Relaxed point defects in Hf4Os7Ge6 (Im-3m)

Each is one defect in a periodic cell, named by the atoms that it adds and removes. Nearby atoms may have rearranged, and its site needn't be the most stable one. Unless it was free, the lattice is the bulk crystal's, which may come from another functional.

Hf in place of one Os atom (Ge24Hf17Os27, charge +2), relaxed in r2SCAN:
68
Lattice="-8.1358 -8.1358 0 -8.1358 0 -8.1358 0 -8.1358 -8.1358" pbc="T T T"
Ge -12.185 -12.185 -14.697
Hf -14.22 -14.112 -14.336
Hf -10.189 -10.21 -14.197
Ge -8.236 -8.135 -13.855
Ge -12.09 -14.63 -12.198
Ge -14.684 -12.207 -12.205
Os -12.181 -12.157 -12.209
Ge -9.686 -12.19 -12.189
Os -8.056 -10.126 -12.206
Ge -12.213 -9.693 -12.202
Os -10.168 -8.14 -12.206
Hf -6.092 -8.144 -12.208
Os -8.056 -6.144 -12.208
Ge -8.235 -8.127 -10.563
Os -8.139 -12.217 -10.161
Hf -14.241 -10.157 -10.176
Hf -10.169 -10.172 -10.18
Os -12.205 -8.121 -10.156
Os -4.145 -8.141 -10.216
Hf -10.198 -6.058 -10.224
Os -8.148 -4.094 -10.167
Hf -10.132 -14.296 -10.124
Hf -6.09 -5.98 -10.075
Hf -6.12 -10.268 -10.041
Ge -12.19 -12.182 -9.718
Os -4.054 -6.098 -8.162
Ge -8.139 -2.496 -8.153
Ge -8.144 -13.792 -8.144
Os -10.164 -12.209 -8.138
Os -6.1 -12.208 -8.138
Ge -8.149 -10.634 -8.119
Os -12.192 -10.171 -8.115
Os -4.065 -10.175 -8.131
Os -8.164 -8.15 -8.085
Ge -13.794 -8.135 -8.123
Ge -10.655 -8.119 -8.126
Ge -5.657 -8.126 -8.145
Ge -2.52 -8.147 -8.144
Os -12.2 -6.094 -8.148
Ge -8.136 -5.658 -8.117
Os -10.168 -4.073 -8.14
Os -6.101 -4.072 -8.139
Ge -4.055 -4.081 -6.564
Hf -10.132 -10.114 -6.153
Hf -6.101 -2.155 -6.215
Os -8.139 -12.201 -6.109
Hf -6.105 -10.161 -6.104
Os -4.069 -8.158 -6.115
Os -12.282 -8.138 -6.056
Hf -10.16 -6.124 -6.115
Hf -6.082 -6.099 -6.077
Hf -2.058 -6.087 -6.074
Os -8.147 -4.051 -6.105
Ge -8.117 -8.128 -5.618
Os -8.131 -10.185 -4.089
Os -10.165 -8.139 -4.071
Os -6.098 -8.14 -4.071
Ge -4.079 -6.596 -4.065
Os -8.13 -6.085 -4.053
Ge -6.545 -4.054 -4.062
Os -4.041 -4.136 -4.078
Ge -1.549 -4.077 -4.081
Ge -3.953 -1.657 -4.069
Ge -8.116 -8.137 -2.528
Hf -6.099 -6.109 -2.042
Hf -2.005 -2 -2.01
Ge -4.054 -4.076 -1.586
Os -8.165 -8.146 -0.065

Hf in place of one Ge atom (Ge23Hf17Os28, charge -2), relaxed in r2SCAN:
68
Lattice="-8.1358 -8.1358 0 -8.1358 0 -8.1358 0 -8.1358 -8.1358" pbc="T T T"
Ge -12.113 -12.154 -14.706
Hf -10.057 -9.997 -14.42
Hf -14.045 -14.044 -14.041
Ge -7.998 -8.131 -13.812
Ge -12.106 -9.711 -12.259
Os -10.132 -8.133 -12.25
Ge -12.106 -14.695 -12.159
Ge -14.869 -12.203 -12.208
Os -12.389 -12.203 -12.21
Ge -9.826 -12.204 -12.209
Os -8.186 -10.16 -12.248
Os -6.093 -8.14 -12.151
Os -8.186 -6.109 -12.204
Ge -8.108 -8.129 -10.639
Hf -14.045 -10.362 -10.377
Hf -6.097 -10.256 -10.269
Os -12.277 -8.123 -10.258
Hf -6.048 -5.989 -10.292
Os -8.188 -12.243 -10.163
Os -4.143 -8.117 -10.168
Os -8.19 -4.075 -10.165
Hf -10.115 -10.069 -10.065
Hf -10.057 -14.41 -9.998
Hf -10.102 -6.226 -10.044
Ge -12.114 -12.255 -9.714
Os -4.142 -6.111 -8.158
Os -12.269 -6.021 -8.152
Ge -7.993 -13.811 -8.137
Os -10.13 -12.242 -8.14
Os -6.098 -12.149 -8.147
Ge -8.101 -10.627 -8.133
Os -12.269 -10.251 -8.132
Os -4.142 -10.16 -8.125
Hf -13.881 -8.136 -8.141
Ge -10.869 -8.136 -8.142
Os -8.337 -8.135 -8.142
Ge -5.791 -8.136 -8.141
Ge -2.706 -8.135 -8.141
Os -0.302 -8.135 -8.141
Ge -8.1 -5.643 -8.149
Os -6.097 -4.121 -8.136
Os -10.13 -4.029 -8.143
Ge -7.992 -2.46 -8.145
Ge -3.987 -4.119 -6.564
Hf -1.933 -6.247 -6.258
Hf -10.104 -10.046 -6.237
Hf -10.114 -6.203 -6.219
Os -8.19 -12.195 -6.117
Os -4.144 -8.153 -6.115
Os -8.188 -4.028 -6.119
Hf -6.046 -10.285 -5.988
Os -12.275 -8.147 -6.025
Hf -6.097 -6.015 -6.014
Hf -5.934 -2.216 -5.918
Ge -8.108 -8.144 -5.644
Os -8.187 -10.162 -4.079
Os -6.093 -8.131 -4.131
Ge -3.979 -6.553 -4.124
Ge -6.715 -4.068 -4.073
Os -4.233 -4.067 -4.074
Ge -1.683 -4.068 -4.073
Os -10.132 -8.137 -4.033
Os -8.186 -6.111 -4.035
Ge -3.98 -1.581 -4.022
Ge -7.998 -8.14 -2.47
Hf -5.934 -5.92 -2.229
Hf -1.933 -1.887 -1.888
Ge -3.988 -4.016 -1.583

Os in place of one Hf atom (Ge24Hf15Os29, charge +2), relaxed in r2SCAN:
68
Lattice="-8.1358 -8.1358 0 -8.1358 0 -8.1358 0 -8.1358 -8.1358" pbc="T T T"
Os -16.21 -16.241 -16.237
Os -14.581 -14.568 -14.587
Ge -12.228 -12.256 -14.607
Hf -10.235 -10.236 -14.153
Ge -8.211 -8.166 -13.779
Ge -12.228 -14.608 -12.258
Os -6.094 -8.053 -12.307
Os -8.066 -6.082 -12.267
Ge -14.604 -12.227 -12.228
Ge -9.631 -12.193 -12.202
Os -8.076 -10.155 -12.203
Ge -12.204 -9.651 -12.197
Os -10.172 -8.093 -12.186
Os -12.104 -12.108 -12.101
Ge -8.134 -8.141 -10.631
Hf -10.245 -14.141 -10.25
Os -8.076 -12.205 -10.156
Hf -14.176 -10.215 -10.218
Hf -10.203 -10.226 -10.223
Os -12.176 -8.087 -10.173
Os -4.064 -8.095 -10.191
Hf -6.116 -6.112 -10.179
Hf -10.185 -6.044 -10.191
Os -8.126 -4.081 -10.185
Hf -6.038 -10.13 -10.129
Ge -12.204 -12.193 -9.643
Ge -8.222 -13.787 -8.174
Ge -13.746 -8.195 -8.19
Ge -2.462 -8.172 -8.176
Ge -8.149 -5.628 -8.167
Ge -8.188 -2.474 -8.186
Os -6.097 -12.311 -8.053
Os -10.168 -12.188 -8.088
Ge -8.141 -10.634 -8.139
Os -12.177 -10.17 -8.085
Os -4.06 -10.188 -8.094
Ge -10.599 -8.15 -8.148
Os -8.089 -8.128 -8.12
Ge -5.609 -8.136 -8.138
Os -12.248 -6.105 -8.084
Os -4.071 -6.108 -8.139
Os -10.184 -4.068 -8.119
Os -6.113 -4.061 -8.117
Ge -4.09 -4.071 -6.526
Hf -6.185 -6.153 -6.155
Hf -6.163 -2.016 -6.18
Os -8.06 -12.273 -6.083
Hf -6.131 -10.174 -6.125
Os -12.243 -8.078 -6.103
Os -4.069 -8.141 -6.105
Hf -10.116 -6.128 -6.127
Hf -2.118 -6.129 -6.122
Os -8.112 -4.046 -6.112
Hf -10.184 -10.182 -6.041
Ge -8.147 -8.165 -5.619
Os -8.127 -10.188 -4.081
Os -10.188 -8.121 -4.064
Os -6.108 -8.12 -4.059
Ge -4.095 -6.522 -4.071
Ge -6.509 -4.059 -4.058
Ge -1.528 -4.092 -4.093
Ge -4.112 -1.53 -4.107
Os -8.111 -6.107 -4.046
Os -4.008 -4.015 -4.014
Ge -8.189 -8.184 -2.475
Hf -2.182 -2.156 -2.16
Hf -6.162 -6.184 -2.009
Ge -4.109 -4.107 -1.526

Os in place of one Ge atom (Ge23Hf16Os29, charge -2), loosely relaxed in r2SCAN:
68
Lattice="-8.1358 -8.1358 0 -8.1358 0 -8.1358 0 -8.1358 -8.1358" pbc="T T T"
Ge -12.147 -12.202 -14.706
Hf -10.127 -10.1 -14.311
Hf -14.156 -14.168 -14.161
Ge -8.096 -8.112 -13.763
Ge -12.143 -14.702 -12.201
Ge -14.757 -12.204 -12.204
Os -12.277 -12.204 -12.204
Ge -9.757 -12.204 -12.204
Os -8.142 -10.171 -12.24
Ge -12.143 -9.705 -12.206
Os -10.144 -8.13 -12.226
Os -6.096 -8.136 -12.168
Os -8.152 -6.096 -12.181
Ge -8.107 -8.133 -10.629
Hf -6.037 -10.25 -10.256
Os -8.139 -12.241 -10.167
Hf -14.157 -10.24 -10.246
Os -12.257 -8.173 -10.183
Os -4.087 -8.12 -10.155
Hf -6.021 -6.024 -10.25
Os -8.155 -4.091 -10.172
Hf -10.127 -14.307 -10.097
Hf -10.082 -10.134 -10.125
Hf -10.128 -6.181 -10.089
Ge -12.147 -12.206 -9.702
Os -12.254 -10.181 -8.172
Os -4.087 -6.118 -8.152
Ge -8.092 -2.505 -8.159
Ge -8.092 -13.767 -8.112
Os -10.142 -12.223 -8.13
Os -6.099 -12.171 -8.137
Ge -8.102 -10.625 -8.131
Os -4.087 -10.154 -8.119
Os -13.867 -8.136 -8.136
Ge -10.741 -8.135 -8.137
Os -8.245 -8.136 -8.136
Ge -5.718 -8.136 -8.136
Ge -2.523 -8.136 -8.136
Os -0.005 -8.136 -8.136
Os -12.254 -6.091 -8.101
Ge -8.103 -5.647 -8.141
Os -6.099 -4.101 -8.135
Os -10.142 -4.048 -8.142
Ge -4.031 -4.049 -6.585
Hf -10.127 -10.089 -6.184
Os -8.154 -12.181 -6.1
Os -4.087 -8.152 -6.117
Os -12.257 -8.098 -6.09
Hf -10.083 -6.137 -6.147
Hf -2.054 -6.096 -6.098
Os -8.139 -4.031 -6.105
Hf -6.016 -2.048 -6.079
Hf -6.021 -10.247 -6.022
Hf -6.036 -6.02 -6.015
Ge -8.106 -8.138 -5.643
Os -8.152 -10.175 -4.091
Os -6.095 -8.135 -4.104
Ge -4.028 -6.582 -4.05
Ge -6.599 -4.068 -4.068
Os -4.122 -4.068 -4.068
Ge -1.617 -4.068 -4.068
Ge -4.028 -1.554 -4.085
Os -10.143 -8.141 -4.045
Os -8.141 -6.101 -4.032
Ge -8.095 -8.159 -2.509
Hf -6.016 -6.088 -2.057
Hf -2.053 -2.039 -2.038
Ge -4.032 -4.086 -1.552

Ge in place of one Os atom (Ge25Hf16Os27, charge +2), relaxed in r2SCAN:
68
Lattice="-8.1358 -8.1358 0 -8.1358 0 -8.1358 0 -8.1358 -8.1358" pbc="T T T"
Ge -12.208 -12.199 -14.701
Hf -14.249 -14.179 -14.303
Hf -10.204 -10.218 -14.202
Ge -8.276 -8.143 -13.824
Ge -12.082 -14.654 -12.201
Ge -14.689 -12.216 -12.207
Os -12.189 -12.191 -12.207
Ge -9.677 -12.161 -12.183
Os -8.057 -10.118 -12.217
Ge -12.224 -9.703 -12.203
Os -10.191 -8.135 -12.204
Ge -6.112 -8.135 -12.205
Os -8.057 -6.153 -12.192
Ge -8.278 -8.129 -10.584
Os -8.139 -12.218 -10.162
Hf -14.25 -10.155 -10.171
Hf -10.191 -10.17 -10.161
Os -12.223 -8.116 -10.158
Os -4.16 -8.123 -10.223
Hf -10.204 -6.052 -10.207
Os -8.144 -4.085 -10.167
Hf -10.16 -14.266 -10.131
Hf -6.114 -10.226 -10.106
Hf -6.106 -6.048 -10.122
Ge -12.216 -12.194 -9.712
Os -8.158 -16.265 -8.154
Ge -2.537 -8.156 -8.179
Ge -5.659 -8.135 -8.152
Os -12.217 -6.097 -8.154
Os -4.076 -6.099 -8.154
Ge -8.155 -13.776 -8.142
Os -10.182 -12.203 -8.137
Os -6.113 -12.203 -8.136
Ge -8.156 -10.631 -8.131
Os -12.212 -10.172 -8.119
Os -4.081 -10.175 -8.119
Ge -13.795 -8.137 -8.119
Ge -10.672 -8.116 -8.094
Os -8.157 -8.141 -8.119
Ge -8.144 -5.648 -8.13
Os -10.174 -4.068 -8.136
Os -6.114 -4.068 -8.136
Ge -8.143 -2.487 -8.142
Ge -4.08 -4.079 -6.561
Os -8.139 -12.189 -6.11
Hf -6.119 -10.157 -6.109
Hf -10.161 -10.142 -6.141
Os -4.087 -8.155 -6.115
Hf -10.171 -6.087 -6.099
Hf -6.115 -6.117 -6.102
Hf -2.053 -6.104 -6.114
Os -8.143 -4.05 -6.106
Hf -6.102 -2.091 -6.148
Os -12.296 -8.148 -6.049
Ge -8.14 -8.133 -5.628
Os -8.13 -10.185 -4.088
Os -10.168 -8.135 -4.068
Os -6.11 -8.135 -4.068
Ge -4.088 -6.568 -4.07
Ge -6.554 -4.056 -4.065
Os -4.053 -4.079 -4.066
Ge -1.541 -4.111 -4.09
Ge -3.946 -1.616 -4.07
Os -8.13 -6.086 -4.049
Ge -8.139 -8.138 -2.509
Hf -6.119 -6.115 -2.028
Hf -2.034 -2.048 -2.037
Ge -4.073 -4.072 -1.572

One Ge vacancy (Ge23Hf16Os28), relaxed in r2SCAN:
67
Lattice="-8.1358 -8.1358 0 -8.1358 0 -8.1358 0 -8.1358 -8.1358" pbc="T T T"
Ge -12.275 -12.234 -14.701
Hf -14.29 -14.405 -14.416
Hf -10.296 -10.293 -14.115
Ge -8.204 -8.127 -13.788
Os -8.087 -10.157 -12.253
Ge -12.278 -14.691 -12.236
Ge -14.606 -12.204 -12.207
Os -12.059 -12.203 -12.21
Ge -9.576 -12.201 -12.205
Ge -12.276 -9.715 -12.176
Os -10.202 -8.127 -12.185
Os -6.121 -8.128 -12.225
Os -8.105 -6.106 -12.189
Ge -8.165 -8.14 -10.636
Hf -10.296 -14.114 -10.3
Hf -10.126 -10.293 -10.297
Hf -10.235 -6.025 -10.253
Os -8.087 -12.245 -10.16
Os -4.02 -8.113 -10.185
Os -8.103 -4.088 -10.164
Hf -6.123 -10.135 -10.135
Os -12.162 -8.186 -10.119
Hf -6.146 -6.18 -10.089
Hf -14.293 -10 -9.998
Ge -12.274 -12.171 -9.717
Os -12.165 -10.111 -8.194
Os -4.022 -6.089 -8.162
Ge -8.208 -13.784 -8.134
Os -10.201 -12.179 -8.129
Os -6.124 -12.223 -8.137
Ge -8.169 -10.625 -8.141
Os -4.022 -10.18 -8.118
Os -16.082 -8.135 -8.14
Ge -10.558 -8.135 -8.137
Os -8.012 -8.135 -8.143
Ge -5.536 -8.135 -8.137
Ge -2.379 -8.135 -8.139
Os -12.165 -6.159 -8.085
Ge -8.17 -5.645 -8.133
Os -10.2 -4.09 -8.15
Os -6.124 -4.048 -8.144
Ge -8.208 -2.487 -8.143
Ge -4.135 -4.016 -6.572
Hf -6.138 -1.758 -6.377
Hf -6.14 -10.097 -6.183
Os -12.161 -8.084 -6.159
Os -8.103 -12.181 -6.114
Os -4.02 -8.157 -6.092
Hf -6.116 -6.128 -6.138
Os -8.088 -4.025 -6.118
Hf -10.24 -10.25 -6.018
Hf -10.134 -5.971 -5.974
Hf -2.132 -5.972 -5.973
Ge -8.165 -8.129 -5.648
Os -8.104 -10.163 -4.092
Os -10.202 -8.143 -4.096
Os -6.12 -8.142 -4.054
Ge -6.457 -4.066 -4.07
Os -3.924 -4.067 -4.074
Ge -1.461 -4.068 -4.07
Ge -4.139 -1.571 -4.117
Ge -4.138 -6.562 -4.021
Os -8.087 -6.113 -4.026
Ge -8.204 -8.142 -2.493
Hf -2.127 -2.16 -2.169
Hf -6.139 -6.379 -1.763
Ge -4.135 -4.117 -1.574

One Ge vacancy (Ge23Hf16Os28, charge +2), relaxed in r2SCAN:
67
Lattice="-8.1358 -8.1358 0 -8.1358 0 -8.1358 0 -8.1358 -8.1358" pbc="T T T"
Ge -12.275 -12.245 -14.691
Hf -14.36 -14.426 -14.432
Hf -10.308 -10.3 -14.105
Ge -8.234 -8.144 -13.791
Ge -12.277 -14.685 -12.244
Ge -14.59 -12.203 -12.204
Os -12.051 -12.201 -12.205
Ge -9.576 -12.203 -12.204
Os -8.087 -10.157 -12.246
Ge -12.278 -9.718 -12.164
Os -10.203 -8.123 -12.177
Os -6.128 -8.112 -12.242
Os -8.085 -6.111 -12.203
Ge -8.156 -8.149 -10.629
Hf -10.307 -14.107 -10.303
Hf -10.119 -10.286 -10.292
Os -8.09 -12.24 -10.158
Hf -6.09 -10.153 -10.154
Os -4.028 -8.113 -10.189
Hf -10.222 -6.041 -10.232
Os -8.09 -4.073 -10.159
Os -12.177 -8.205 -10.092
Hf -6.131 -6.178 -10.089
Hf -14.362 -9.978 -9.976
Ge -12.275 -12.161 -9.719
Os -12.183 -10.086 -8.215
Os -4.031 -6.082 -8.158
Os -10.204 -4.093 -8.15
Os -6.128 -4.027 -8.156
Ge -8.235 -13.787 -8.15
Os -10.205 -12.175 -8.124
Os -6.128 -12.241 -8.118
Ge -8.16 -10.624 -8.149
Os -4.03 -10.187 -8.116
Os -16.102 -8.135 -8.137
Ge -10.544 -8.135 -8.137
Os -8.03 -8.133 -8.138
Ge -5.547 -8.135 -8.136
Ge -2.398 -8.134 -8.137
Os -12.184 -6.182 -8.058
Ge -8.159 -5.643 -8.123
Ge -8.236 -2.482 -8.123
Ge -4.137 -4.006 -6.568
Hf -6.144 -1.756 -6.376
Hf -6.126 -10.096 -6.18
Os -12.175 -8.064 -6.182
Os -8.09 -12.195 -6.114
Os -4.027 -8.155 -6.083
Hf -6.09 -6.116 -6.119
Os -8.089 -4.028 -6.115
Hf -10.225 -10.234 -6.035
Hf -10.118 -5.982 -5.983
Hf -2.127 -5.97 -5.974
Ge -8.155 -8.122 -5.646
Os -8.085 -10.158 -4.07
Os -10.203 -8.145 -4.097
Ge -6.458 -4.067 -4.068
Os -3.921 -4.066 -4.069
Ge -1.462 -4.067 -4.067
Ge -4.138 -1.568 -4.124
Os -6.127 -8.157 -4.031
Ge -4.138 -6.564 -4.012
Os -8.087 -6.112 -4.029
Ge -8.234 -8.125 -2.484
Hf -2.127 -2.162 -2.164
Hf -6.147 -6.378 -1.761
Ge -4.136 -4.128 -1.571

One Ge vacancy (Ge23Hf16Os28, charge +1, atomic moments summing to 1 μB), relaxed in HSE06:
67
Lattice="-8.1358 -8.1358 0 -8.1358 0 -8.1358 0 -8.1358 -8.1358" pbc="T T T"
Ge -12.275 -12.238 -14.706
Hf -14.324 -14.386 -14.395
Hf -10.295 -10.296 -14.11
Ge -8.213 -8.135 -13.784
Ge -12.278 -14.698 -12.241
Ge -14.603 -12.203 -12.207
Os -12.057 -12.203 -12.209
Ge -9.575 -12.203 -12.206
Os -8.089 -10.159 -12.241
Ge -12.278 -9.708 -12.171
Os -10.202 -8.127 -12.17
Os -6.123 -8.125 -12.235
Os -8.106 -6.108 -12.191
Ge -8.156 -8.143 -10.634
Hf -10.294 -14.112 -10.303
Hf -10.123 -10.294 -10.302
Os -8.092 -12.234 -10.161
Os -4.018 -8.115 -10.192
Hf -10.211 -6.034 -10.243
Os -8.106 -4.086 -10.164
Hf -6.109 -10.139 -10.139
Os -12.178 -8.199 -10.078
Hf -6.145 -6.177 -10.091
Hf -14.326 -10.02 -10.019
Ge -12.275 -12.167 -9.71
Os -12.181 -10.072 -8.209
Os -4.02 -6.083 -8.159
Ge -8.215 -13.779 -8.141
Os -10.202 -12.167 -8.13
Os -6.125 -12.231 -8.132
Ge -8.161 -10.625 -8.145
Os -4.02 -10.187 -8.12
Os -16.067 -8.135 -8.14
Ge -10.526 -8.135 -8.138
Os -8 -8.135 -8.142
Ge -5.522 -8.135 -8.138
Ge -2.371 -8.135 -8.139
Os -12.181 -6.197 -8.071
Ge -8.161 -5.645 -8.131
Os -10.202 -4.103 -8.149
Os -6.125 -4.039 -8.147
Ge -8.215 -2.491 -8.136
Ge -4.132 -4.011 -6.577
Hf -6.152 -1.79 -6.346
Hf -6.142 -10.097 -6.183
Os -12.178 -8.072 -6.199
Os -8.106 -12.184 -6.113
Os -4.017 -8.154 -6.086
Hf -6.105 -6.127 -6.136
Os -8.092 -4.036 -6.116
Hf -10.213 -10.24 -6.031
Hf -10.127 -5.973 -5.973
Hf -2.138 -5.966 -5.969
Ge -8.156 -8.126 -5.647
Os -8.106 -10.162 -4.088
Os -10.202 -8.143 -4.109
Ge -6.455 -4.067 -4.07
Os -3.927 -4.067 -4.073
Ge -1.462 -4.068 -4.07
Ge -4.134 -1.565 -4.122
Os -6.122 -8.144 -4.044
Ge -4.133 -6.569 -4.018
Os -8.089 -6.111 -4.038
Ge -8.212 -8.134 -2.496
Hf -2.135 -2.165 -2.172
Hf -6.152 -6.345 -1.795
Ge -4.131 -4.121 -1.568

One Ge vacancy (Ge23Hf16Os28), loosely relaxed in HSE06:
67
Lattice="-8.1358 -8.1358 0 -8.1358 0 -8.1358 0 -8.1358 -8.1358" pbc="T T T"
Ge -12.275 -12.228 -14.702
Hf -14.294 -14.379 -14.389
Hf -10.295 -10.289 -14.117
Ge -8.2 -8.13 -13.783
Ge -12.279 -14.692 -12.231
Ge -14.607 -12.204 -12.207
Os -12.05 -12.203 -12.21
Ge -9.573 -12.202 -12.206
Os -8.091 -10.16 -12.243
Ge -12.278 -9.714 -12.181
Os -10.203 -8.129 -12.184
Os -6.124 -8.128 -12.224
Os -8.11 -6.106 -12.185
Ge -8.168 -8.138 -10.635
Hf -10.294 -14.118 -10.296
Hf -10.126 -10.293 -10.298
Os -8.092 -12.236 -10.163
Os -4.019 -8.115 -10.183
Hf -10.239 -6.035 -10.244
Os -8.109 -4.091 -10.166
Hf -6.123 -10.135 -10.135
Os -12.175 -8.199 -10.12
Hf -6.148 -6.178 -10.091
Hf -14.297 -10.027 -10.025
Ge -12.275 -12.177 -9.716
Os -12.178 -10.114 -8.208
Os -4.022 -6.091 -8.158
Ge -8.204 -13.778 -8.136
Os -10.202 -12.18 -8.132
Os -6.127 -12.221 -8.135
Ge -8.172 -10.625 -8.139
Os -4.021 -10.179 -8.121
Os -16.045 -8.136 -8.14
Ge -10.567 -8.135 -8.138
Os -8.01 -8.135 -8.143
Ge -5.531 -8.135 -8.137
Ge -2.363 -8.135 -8.139
Os -12.177 -6.156 -8.071
Ge -8.172 -5.645 -8.135
Os -10.202 -4.09 -8.147
Os -6.127 -4.05 -8.145
Ge -8.203 -2.492 -8.14
Ge -4.133 -4.016 -6.576
Hf -6.131 -1.785 -6.351
Hf -6.144 -10.098 -6.182
Os -12.174 -8.071 -6.157
Os -8.109 -12.179 -6.111
Os -4.019 -8.154 -6.094
Hf -6.117 -6.129 -6.138
Os -8.092 -4.034 -6.114
Hf -10.243 -10.24 -6.029
Hf -10.132 -5.972 -5.974
Hf -2.13 -5.973 -5.973
Ge -8.167 -8.131 -5.648
Os -8.111 -10.164 -4.094
Os -10.203 -8.141 -4.095
Os -6.124 -8.142 -4.055
Ge -6.449 -4.066 -4.07
Os -3.912 -4.067 -4.074
Ge -1.457 -4.068 -4.07
Ge -4.136 -1.567 -4.118
Ge -4.135 -6.567 -4.021
Os -8.091 -6.109 -4.036
Ge -8.2 -8.139 -2.497
Hf -2.126 -2.159 -2.168
Hf -6.133 -6.351 -1.789
Ge -4.132 -4.117 -1.571

One Ge vacancy (Ge23Hf16Os28, charge -2), relaxed in HSE06:
67
Lattice="-8.1358 -8.1358 0 -8.1358 0 -8.1358 0 -8.1358 -8.1358" pbc="T T T"
Ge -12.278 -12.249 -14.696
Hf -14.332 -14.52 -14.534
Hf -10.301 -10.289 -14.116
Ge -8.25 -8.139 -13.778
Os -6.129 -8.13 -12.25
Ge -12.289 -14.685 -12.249
Ge -14.583 -12.205 -12.203
Os -12.024 -12.2 -12.209
Ge -9.559 -12.2 -12.205
Os -8.076 -10.163 -12.245
Ge -12.281 -9.715 -12.159
Os -10.209 -8.13 -12.182
Os -8.087 -6.102 -12.199
Ge -8.177 -8.13 -10.643
Hf -10.302 -14.11 -10.3
Hf -10.111 -10.299 -10.298
Hf -10.206 -6.012 -10.266
Os -8.074 -12.243 -10.165
Os -4.041 -8.115 -10.192
Os -8.084 -4.073 -10.167
Hf -6.128 -10.121 -10.12
Os -12.142 -8.194 -10.111
Hf -6.161 -6.177 -10.088
Hf -14.337 -9.877 -9.878
Ge -12.285 -12.155 -9.721
Os -12.149 -10.101 -8.204
Os -4.044 -6.079 -8.157
Ge -8.261 -13.775 -8.14
Os -6.132 -12.251 -8.138
Os -10.21 -12.171 -8.135
Ge -8.175 -10.633 -8.129
Os -4.042 -10.186 -8.118
Os -16.127 -8.136 -8.136
Ge -10.524 -8.133 -8.138
Os -7.993 -8.132 -8.142
Ge -5.536 -8.139 -8.132
Ge -2.412 -8.131 -8.14
Os -12.142 -6.165 -8.074
Ge -8.182 -5.634 -8.14
Os -10.208 -4.09 -8.143
Os -6.132 -4.019 -8.14
Ge -8.256 -2.492 -8.129
Ge -4.133 -3.999 -6.571
Hf -6.156 -1.679 -6.457
Hf -6.142 -10.115 -6.16
Os -12.149 -8.073 -6.166
Hf -6.125 -6.145 -6.154
Os -8.086 -12.193 -6.107
Os -4.039 -8.154 -6.084
Os -8.077 -4.027 -6.109
Hf -10.214 -10.256 -6.01
Hf -10.115 -5.972 -5.964
Hf -2.145 -5.991 -5.978
Ge -8.17 -8.14 -5.636
Os -8.087 -10.166 -4.077
Os -10.211 -8.137 -4.101
Ge -6.431 -4.066 -4.068
Os -3.895 -4.067 -4.07
Ge -1.439 -4.065 -4.071
Ge -4.138 -1.569 -4.133
Os -6.129 -8.137 -4.023
Ge -4.144 -6.562 -4.002
Os -8.073 -6.104 -4.028
Ge -8.256 -8.13 -2.5
Hf -2.142 -2.151 -2.15
Hf -6.166 -6.481 -1.653
Ge -4.139 -4.135 -1.572

One Ge vacancy (Ge23Hf16Os28, charge +2), relaxed in HSE06:
67
Lattice="-8.1358 -8.1358 0 -8.1358 0 -8.1358 0 -8.1358 -8.1358" pbc="T T T"
Ge -12.277 -12.247 -14.703
Hf -14.363 -14.386 -14.393
Hf -10.302 -10.298 -14.104
Ge -8.228 -8.141 -13.782
Ge -12.279 -14.698 -12.251
Ge -14.599 -12.203 -12.204
Os -12.055 -12.202 -12.205
Ge -9.577 -12.203 -12.204
Os -8.092 -10.159 -12.237
Ge -12.28 -9.707 -12.159
Os -10.205 -8.126 -12.156
Os -6.124 -8.12 -12.245
Os -8.104 -6.112 -12.192
Ge -8.149 -8.151 -10.63
Hf -10.301 -14.108 -10.304
Hf -10.122 -10.293 -10.302
Os -8.099 -12.231 -10.158
Os -4.022 -8.113 -10.198
Hf -10.195 -6.041 -10.229
Os -8.111 -4.083 -10.157
Hf -6.093 -10.15 -10.15
Hf -6.138 -6.171 -10.093
Hf -14.365 -10.018 -10.015
Os -12.187 -8.201 -10.044
Ge -12.278 -12.157 -9.707
Ge -8.155 -10.623 -8.151
Os -12.193 -10.041 -8.215
Os -4.024 -6.074 -8.159
Ge -8.23 -13.778 -8.146
Os -10.205 -12.156 -8.126
Os -6.126 -12.241 -8.126
Os -4.024 -10.194 -8.115
Os -16.077 -8.134 -8.137
Ge -10.501 -8.135 -8.136
Os -8.001 -8.133 -8.138
Ge -5.521 -8.135 -8.136
Ge -2.381 -8.134 -8.137
Os -12.193 -6.226 -8.057
Ge -8.155 -5.644 -8.122
Os -10.205 -4.112 -8.147
Os -6.126 -4.028 -8.147
Ge -8.23 -2.489 -8.127
Ge -4.135 -4.003 -6.574
Hf -6.165 -1.798 -6.337
Hf -6.135 -10.1 -6.179
Os -12.186 -8.071 -6.231
Os -8.112 -12.185 -6.116
Os -4.022 -8.155 -6.076
Hf -6.093 -6.119 -6.123
Os -8.099 -4.038 -6.115
Hf -10.196 -10.233 -6.038
Hf -10.122 -5.976 -5.972
Hf -2.146 -5.963 -5.965
Ge -8.15 -8.119 -5.646
Os -8.105 -10.157 -4.082
Os -10.205 -8.143 -4.119
Ge -6.458 -4.067 -4.068
Os -3.931 -4.066 -4.069
Ge -1.463 -4.068 -4.067
Ge -4.134 -1.562 -4.127
Os -6.124 -8.149 -4.029
Ge -4.133 -6.57 -4.009
Os -8.092 -6.111 -4.037
Ge -8.228 -8.128 -2.492
Hf -2.145 -2.169 -2.173
Hf -6.165 -6.336 -1.799
Ge -4.134 -4.131 -1.564
